Relaxed structures: amorphous Si75Al25 oxynitride with 47% N

A learned potential made each cell by melting and quenching, and DFT then relaxed it at 0 K.

A cell of the glass, with its volume free (Al10N28O31Si29), relaxed in r2SCAN+rVV10:
98
Lattice="10.437 0 0 0 10.437 0 0 0 10.437" pbc="T T T"
Si 5.046 9.144 0.211
N 4.536 3.219 0.42
Si 6.254 3.718 0.544
O 2.313 4.857 0.516
N 6.664 1.989 0.621
O 0.712 0.077 0.664
Si 8.33 1.446 0.682
O 9.975 5.359 0.7
O 6.78 9.038 0.726
Si 5.021 1.584 0.769
Si 0.913 8.95 0.81
N 8.955 2.985 1.039
O 9.916 8.068 0.977
Si 9.095 6.662 1.075
O 4.532 5.786 1.199
Si 3.662 4.428 1.262
O 4.263 8.385 1.379
N 6.961 4.524 1.991
N 8.505 0.575 2.136
O 1.819 8.678 2.125
Si 4.367 7.027 2.232
O 4.441 1.451 2.323
Al 7.342 9.604 2.407
O 1.629 2.539 2.469
Si 8.211 3.399 2.536
O 3.698 3.89 2.822
N 8.486 6.62 2.771
O 5.832 7.029 2.932
Si 3.187 2.344 3.017
Si 6.952 5.858 3.109
O 3.155 6.717 3.242
O 5.911 9.878 3.263
O 9.536 3.653 3.439
O 1.227 4.937 3.432
Si 9.451 0.249 3.515
Si 0.695 3.439 3.535
O 8.795 9.085 3.495
O 7.273 2.608 3.636
N 0.69 0.04 3.68
Si 1.422 8.923 3.651
Si 9.256 7.561 4.05
Al 4.989 0.632 4.072
Si 1.862 6.231 4.146
N 0.532 7.467 4.071
N 3.28 1.355 4.385
Si 1.694 1.007 4.809
N 6.805 5.599 4.85
O 2.586 8.933 4.789
O 0.966 2.529 4.869
N 9.006 1.064 5
Si 7.544 2 5.137
N 6.04 1.262 5.484
N 8.495 7.671 5.63
N 2.367 5.86 5.698
Si 6.997 6.984 5.933
Si 6.643 4.592 6.208
N 1.241 0.275 6.257
N 7.714 3.296 6.343
Si 10.131 0.949 6.363
O 10.045 4.822 6.43
N 5.489 7.52 6.421
Al 3.946 6.339 6.462
Al 1.96 8.937 6.467
O 5.094 4.639 6.799
Al 0.887 5.915 6.805
Si 5.657 0.91 7.088
Si 9.211 3.7 7.234
N 0.597 7.779 7.214
Al 9.327 8.376 7.169
O 9.97 2.27 7.281
O 7.334 5.801 7.335
O 9.395 10.209 7.251
N 4.519 10.12 7.369
N 3.218 7.769 7.584
Si 4.775 8.477 7.677
O 7.033 0.742 7.935
O 4.807 2.047 8.004
Si 8.338 0.014 8.527
Al 4.82 3.764 8.457
O 3.148 4.069 8.54
O 1.277 5.679 8.628
N 8.162 8.748 8.607
Al 3.656 0.709 8.689
Al 1.752 7.424 8.652
O 2 0.869 8.846
N 8.915 4.311 8.841
Si 7.595 5.354 9.021
N 5.488 8.216 9.266
N 6.237 4.475 9.441
Si 1.874 4.334 9.455
N 9.085 0.917 9.7
Si 7.146 8.088 9.738
Al 0.622 1.259 9.804
N 0.726 3.151 9.802
O 1.754 8.267 10.082
N 7.847 6.608 10.225
N 4.509 0.258 10.319
Si 9.768 3.93 10.321

A cell of the glass, with its volume free (Al10N28O33Si30), relaxed in r2SCAN+rVV10:
101
Lattice="10.6777 0 0 0 10.6777 0 0 0 10.6777" pbc="T T T"
Si 0.296 4.691 0.047
O 0.025 8.123 0.029
O 2.946 0.68 0.073
Al 4.251 3.623 0.134
Al 7.235 10.382 0.437
N 4.212 5.46 0.503
N 5.411 9.793 0.5
Si 1.506 8.064 0.693
Si 1.956 2.086 0.77
O 0.93 3.561 1.175
N 9.885 5.167 1.288
Al 3.82 10.445 1.316
N 6.418 7.14 1.425
N 3.429 2.755 1.559
N 2.146 9.293 1.734
Si 5.107 6.082 1.828
O 1.141 6.992 1.926
N 1.323 1.214 2.032
Al 5.76 8.794 2.136
O 7.493 9.615 2.147
O 10.062 9.879 2.153
Si 10.321 6.471 2.311
Si 10.469 3.976 2.416
Si 0.925 10.321 2.411
O 5.743 4.789 2.525
O 4.328 7.33 2.657
O 9.222 7.55 2.737
Si 8.87 9.146 2.987
N 4.441 10.009 3.049
Si 3.713 2.941 3.226
Al 3.206 8.56 3.253
N 10.314 2.638 3.428
O 7.881 3.368 3.446
O 10.616 5.298 3.504
Si 1.086 1.705 3.66
O 5.168 2.192 3.71
Al 6.239 3.818 3.879
N 1.049 0.04 4.071
O 3.937 4.377 4.102
N 2.322 2.67 4.305
Al 5.195 0.382 4.459
Si 8.997 2.934 4.508
O 8.775 9.457 4.548
N 2.178 8.194 4.717
O 6.396 9.88 4.911
Si 2.759 4.1 5.27
Al 10.6 5.308 5.334
Si 1.452 9.669 5.307
O 8.504 1.66 5.381
O 6.597 4.384 5.478
N 1.715 5.44 5.532
O 9.605 3.928 5.622
O 9.811 6.751 5.736
Si 7.662 9.509 5.829
Si 2.451 6.956 5.861
O 4.828 0.833 6.12
O 4.014 6.502 6.159
O 0.133 9.53 6.185
O 2.622 10.316 6.177
O 7.622 7.991 6.446
N 3.51 3.855 6.806
Si 8.279 1.563 6.983
Si 6.994 4.387 7.021
Si 8.81 6.989 6.973
Si 3.795 0.172 7.136
N 7.841 10.569 7.231
Si 4.247 5.336 7.304
O 1.949 7.744 7.366
N 8.249 5.459 7.604
N 7.247 2.785 7.677
O 1.108 3.051 7.661
Al 0.404 8.823 7.674
O 5.721 5.042 7.816
Si 2.723 2.971 8.048
N 3.063 1.305 8.167
N 9.58 1.392 8.167
N 9.764 7.759 8.178
N 4.129 9.446 8.197
O 3.483 6.002 8.554
Si 2.703 8.616 8.646
Si 10.674 2.564 8.784
Si 8.467 0.134 8.887
N 1.439 9.744 8.898
Si 8.627 5.037 9.227
Si 2.026 0.589 9.33
Si 6.902 2.63 9.425
N 10.088 4.093 9.432
O 6.022 7.494 9.401
O 2.983 3.605 9.545
Al 5.176 8.983 9.569
Si 9.356 8.019 9.768
O 7.495 4.109 9.948
N 7.535 1.128 9.971
N 0.964 1.774 9.987
O 5.424 2.694 10.004
N 8.438 9.446 9.976
Si 3.082 6.074 10.098
N 8.494 6.546 10.142
N 2.815 7.801 10.208
O 1.498 5.652 10.317
Si 6.939 6.94 10.572

A cell of the glass, with its volume free (Al10N28O31Si29), relaxed in r2SCAN+rVV10:
98
Lattice="10.4658 0 0 0 10.4658 0 0 0 10.4658" pbc="T T T"
Si 7.547 0.772 0.009
Si 4.715 2.368 0.064
O 6.257 5.431 0.053
Al 6.886 7.081 0.18
Al 2.867 10.197 0.192
O 6.545 2.108 0.307
O 8.855 0.061 0.888
Al 6.513 3.926 0.861
O 3.791 5.826 0.922
N 8.598 7.031 0.892
N 1.843 3.384 1.09
N 5.507 7.86 1.137
Si 5.706 9.487 1.374
N 4.727 3.322 1.508
Al 9.602 4.457 1.631
N 4.251 10.349 1.581
O 1.994 0.778 1.685
Al 3.069 4.476 1.79
Si 0.95 2.088 1.866
O 9.786 2.698 1.942
O 7.785 4.238 1.972
Si 4.346 7.019 1.968
Si 8.675 9.876 2.45
Si 9.142 6.97 2.543
N 6.949 9.719 2.511
N 10.458 5.815 2.599
O 3.147 7.968 2.56
Si 3.226 0.503 2.774
N 9.648 8.615 3.024
O 6.29 1.78 3.055
Si 5.034 2.766 3.151
O 4.995 6.353 3.276
O 3.712 1.885 3.497
N 2.677 5.064 3.462
N 8.615 0.735 3.576
N 0.676 1.806 3.612
Si 9.466 2.196 3.58
Si 6.918 0.46 3.712
Al 7.329 4.603 3.695
N 7.981 6.383 3.704
Si 1.187 5.86 3.879
N 2.39 10.142 3.994
N 5.516 4.062 4.06
Si 2.799 8.478 4.098
Si 4.226 5.267 4.286
N 8.746 3.483 4.41
N 1.352 7.578 4.478
Si 10.38 8.579 4.648
Si 1.341 0.742 4.819
O 4.206 8.662 4.927
O 0.475 5.088 5.167
N 6.251 10.431 5.16
Si 7.946 6.923 5.311
N 0.155 10.105 5.513
Si 9.538 4.418 5.603
O 9.159 8.002 5.581
N 3.964 5.652 5.837
N 6.437 7.459 5.902
Si 5.503 8.94 5.929
O 1.952 1.7 5.966
N 8.355 5.496 6.24
Si 5.195 6.391 6.587
Si 6.561 0.718 6.654
O 8.271 0.882 6.833
O 10.022 3.409 6.85
O 5.893 2.171 7.014
Si 9.792 10.368 7.006
Al 1.128 2.575 7.166
O 4.48 7.83 7.208
N 5.83 9.896 7.455
N 5.938 5.302 7.729
O 0.021 1.265 7.806
Si 7.711 5.266 7.809
O 1.88 8.236 7.817
Al 8.891 2.337 7.913
Si 5.986 3.518 7.982
N 7.676 3.618 8.279
N 9.776 9.362 8.331
Si 3.329 7.832 8.355
O 1.85 3.214 8.59
O 8.405 6.282 8.847
Si 0.683 8.518 8.926
O 3.457 6.386 8.971
Si 5.686 9.189 8.98
O 6.332 7.739 9.104
N 4.88 3.498 9.296
O 3.966 9.103 9.335
O 8.598 1.276 9.372
O 0.339 7.056 9.547
Al 4.711 5.396 9.604
Al 10.231 0.246 9.729
Si 1.857 2.615 10.049
O 3.313 1.527 10.076
Si 9.495 6.288 10.068
N 1.257 9.63 10.062
N 6.327 10.109 10.279
O 9.801 4.739 10.41
O 0.544 1.709 10.453

A cell of the glass, with its volume free (Al9N27O31Si29), relaxed in r2SCAN+rVV10:
96
Lattice="10.4224 0 0 0 10.4224 0 0 0 10.4224" pbc="T T T"
O 8.626 0.383 0.092
N 7.277 8.469 0.113
Si 5.796 4.965 0.394
Al 1.247 7.393 0.375
Si 7.133 10.222 0.389
Si 8.654 7.517 0.566
Si 9.615 1.503 0.741
N 3.334 0.688 0.828
N 10.082 8.323 0.764
N 2.011 3.156 0.914
O 7.274 4.519 0.955
Si 3.453 9.417 0.969
O 1.768 5.937 1.181
N 9.962 4.482 1.26
N 0.593 0.694 1.375
O 4.885 5.627 1.536
Si 2.091 1.555 1.598
N 2.003 8.692 1.585
Si 1.185 4.518 1.664
Si 0.446 9.431 1.737
N 6.651 0.332 1.998
Si 8.56 4.972 1.953
O 8.29 6.644 2.044
O 8.778 1.935 2.139
N 4.428 8.845 2.188
Si 5.714 9.602 2.887
Si 7.484 1.437 3.043
Al 3.042 8.08 3.094
Si 4.618 5.507 3.189
N 2.601 1.655 3.316
O 4.177 3.909 3.254
O 1.569 4.246 3.277
O 6.778 8.491 3.274
O 10.373 9.206 3.286
O 6.627 2.799 3.382
O 8.485 4.576 3.515
Al 7.4 6.982 3.713
Si 2.809 3.257 3.763
N 3.34 6.46 3.843
N 6.155 5.581 3.923
N 4.971 0.095 4.225
Si 7.048 4.154 4.198
O 2.349 9.545 4.256
Si 3.331 0.531 4.452
O 0.365 6.089 4.574
N 7.637 0.705 4.671
Si 0.69 9.572 4.669
Al 2.01 5.611 4.829
O 0.004 0.496 5.216
N 8.443 7.301 5.213
O 2.737 3.765 5.333
Si 6.174 0.019 5.427
Si 10.04 7.055 5.573
O 7.331 3.831 5.743
O 0.582 8.373 5.732
O 6.296 8.839 5.771
Si 8.898 0.635 5.864
O 3.021 1.084 5.902
Si 7.685 8.301 6.371
O 8.579 9.651 6.684
N 1.947 5.577 6.754
O 5.833 0.637 6.874
N 8.979 1.938 6.946
Si 2.555 4.027 6.973
Si 7.945 3.279 7.149
O 10.046 6.619 7.287
Al 2.571 1.018 7.622
N 4.181 4.363 7.714
O 3.99 7.208 7.669
N 7.474 7.295 7.746
N 1.756 2.831 7.849
O 3.514 9.799 7.904
O 6.574 2.952 7.995
O 1.018 0.371 8.117
Al 10.394 1.732 8.105
N 8.657 4.48 8.08
Si 1.116 6.199 8.06
Si 4.647 5.884 8.208
Si 8.614 6.142 8.195
Si 5.203 0.089 8.31
Si 5.072 3.069 8.433
O 5.737 8.926 8.37
N 4.171 1.66 8.563
Si 3.154 8.339 8.589
N 1.714 7.502 8.957
Si 6.554 7.789 9.131
O 0.797 4.989 9.174
N 5.728 6.123 9.463
Al 1.385 3.295 9.6
N 5.957 0.49 9.833
N 10.053 2.544 9.81
Al 9.475 4.431 9.819
N 8.878 6.289 9.847
O 3.81 8.557 10.06
O 5.156 3.501 10.16
Al 4.648 1.584 10.418

A cell of the glass, with its volume free (Al10N28O31Si29), relaxed in r2SCAN+rVV10:
98
Lattice="10.5893 0 0 0 10.5893 0 0 0 10.5893" pbc="T T T"
O 2.897 3.612 0.308
O 2.186 8.143 0.263
O 5.051 8.638 0.388
Si 1.943 9.75 0.359
O 6.575 5.911 0.529
Al 9.11 8.4 0.548
O 8.433 4.036 0.646
Al 2.424 5.405 0.564
N 8.738 0.845 0.733
O 0.74 1.884 0.751
N 5.947 0.548 1.138
N 0.374 9.679 1.239
O 3.222 10.41 1.155
Si 1.66 3.143 1.345
Si 10.312 0.807 1.436
Si 4.781 9.891 1.42
N 1.027 4.721 1.463
O 3.58 6.165 1.536
Si 7.429 1.029 1.973
Si 6.997 6.57 1.96
N 8.096 7.873 1.981
Si 8.397 3.935 2.315
N 7.279 2.639 2.558
O 2.26 2.613 2.696
O 5.016 4.312 2.679
O 7.682 5.339 2.775
Si 4.471 5.846 2.812
O 5.685 6.934 2.808
N 10.514 6.943 2.838
Si 0.59 8.56 2.784
Si 0.367 5.191 2.936
O 10.197 1.061 3.034
O 4.667 9.486 3.002
N 9.787 3.933 3.221
O 2.154 8.641 3.163
O 7.796 0.109 3.28
Si 5.865 3.134 3.435
Si 9.011 7.711 3.442
O 4.907 1.855 3.579
N 9.925 9.143 3.782
Si 3.291 9.587 3.837
Al 3.244 2.074 3.93
Si 9.279 0.105 4.006
N 3.717 6.05 4.307
N 2.668 0.428 4.453
N 1.135 4.923 4.465
O 8.124 7.385 4.772
O 6.25 3.699 4.875
Al 10.248 3.971 5.056
Si 2.651 4.967 5.103
O 3.226 3.344 5.302
O 3.458 8.93 5.447
O 9.272 0.591 5.528
Al 3.509 7.19 5.659
N 8.935 4.995 5.784
Al 7.45 4.032 6.001
Si 2.514 10.479 6.035
Si 8.245 6.443 6.107
N 0.083 2.744 6.477
O 6.669 5.798 6.638
N 2.719 5.894 6.615
O 1.142 9.913 6.569
Si 9.478 1.588 6.839
N 7.945 2.438 6.849
Al 3.612 2.633 6.903
N 3.323 0.842 7.14
O 5.307 2.675 7.458
N 8.79 7.325 7.478
Si 6.707 2.038 7.798
Al 0.773 3.769 7.79
N 2.602 3.578 8.13
Si 3.055 5.272 8.149
O 10.506 5.209 8.247
Si 6.117 5.813 8.239
Al 0.534 9.905 8.206
N 9.662 0.601 8.311
Si 10.12 6.745 8.474
N 4.668 5.106 8.627
O 3.591 7.915 8.634
N 0.656 8.034 8.583
N 6.28 7.508 8.719
Si 3.492 0.353 8.755
Si 7.944 7.916 8.849
O 4.845 9.989 8.817
O 7.3 4.885 8.921
N 6.967 1.169 9.181
Si 2.113 7.559 9.321
Si 4.978 8.455 9.346
N 1.991 10.4 9.373
N 2.187 5.916 9.454
Si 8.477 0.384 9.586
Al 4.153 3.51 9.635
O 4.209 1.581 9.682
N 8.262 9.299 9.758
O 9.108 7.005 9.885
Si 5.778 1.607 10.384
N 5.815 3.275 10.504
Si 7.039 4.457 10.498

A cell of the glass, with its volume free (Al10N28O31Si29), relaxed in r2SCAN+rVV10:
98
Lattice="10.4332 0 0 0 10.4332 0 0 0 10.4332" pbc="T T T"
Si 4.808 10.274 0.039
Si 8.737 3.573 0.209
Si 6.001 4.468 0.166
N 6.166 0.852 0.395
O 5.773 6.005 0.53
Al 6.185 7.655 0.596
N 1.983 9.544 0.723
O 8.786 9.81 0.659
Si 2.533 5.034 1.072
O 0.805 5.285 1.132
N 4.741 8.932 1.139
O 3.002 6.503 1.384
N 6.42 3.392 1.499
Al 2.954 8.2 1.614
N 8.899 4.267 1.753
Si 6.226 1.699 1.894
O 3.042 3.738 1.855
Si 9.061 0.036 2.073
O 7.058 8.09 2.108
O 0.094 0.634 2.194
Si 1.578 10.279 2.234
Si 10.156 5.237 2.424
O 9.44 6.735 2.516
O 7.828 1.1 2.59
Si 7.451 4.204 2.654
Al 5.463 8.754 2.817
O 2.405 1.069 2.856
Al 3.408 2.438 3.045
O 6.85 5.656 3.048
O 4.719 7.207 3.066
Si 8.364 7.799 3.09
O 9.068 9.266 3.111
N 5.108 1.451 3.166
N 1.963 8.816 3.16
N 0.607 4.654 3.637
O 4.622 4.597 3.849
Si 5.439 5.997 3.804
O 7.691 3.42 3.995
Al 7.966 1.772 4.356
N 5.878 9.422 4.407
N 8.02 7.666 4.739
Si 1.611 8.337 4.733
Si 5.361 0.582 4.774
O 3.077 2.94 4.902
Si 1.04 5.117 5.122
O 0.639 6.869 5.106
N 9.582 1.626 5.189
Si 4.015 4.246 5.313
N 5.635 6.555 5.373
Si 6.482 8.124 5.354
N 0.28 9.298 5.398
N 6.631 1.411 5.523
Si 0.246 0.482 5.594
Al 9.571 7.832 5.618
N 2.704 5.36 5.738
O 4.14 0.502 5.854
N 2.869 8.255 5.895
O 1.649 1.019 6.222
O 5.276 3.754 6.266
N 0.5 3.92 6.311
Al 2.038 2.8 6.425
Si 9.57 2.877 6.442
Si 6.496 2.632 6.695
O 8.03 3.343 6.719
Al 2.948 9.969 6.665
Si 2.814 6.791 6.784
N 6.232 8.183 7.037
Si 5.683 6.487 7.073
O 9.286 7.364 7.239
O 9.984 1.873 7.695
O 3.143 3.22 7.832
O 6.832 5.681 7.814
N 4.11 6.16 7.794
O 1.509 6.978 7.792
N 6.112 1.989 8.248
Si 0.047 7.358 8.345
O 2.357 9.809 8.282
Si 6.607 8.962 8.434
N 7.781 10.196 8.645
Si 3.598 4.737 8.711
Al 8.074 6.116 8.927
Al 4.412 2.28 8.96
O 10.205 8.777 9.133
O 5.213 9.403 9.112
Si 10.093 2 9.304
N 9.902 6.123 9.323
Si 7.137 1.209 9.376
N 4.752 3.954 9.648
N 7.476 7.858 9.604
Si 2.153 0.058 9.746
O 0.834 1.027 9.73
N 2.279 4.981 9.745
Si 8.716 9.151 9.653
N 10.26 3.572 9.856
O 7.591 4.567 9.902
Si 0.595 5.031 9.872
N 3.617 0.952 9.971
N 8.516 1.956 10.067
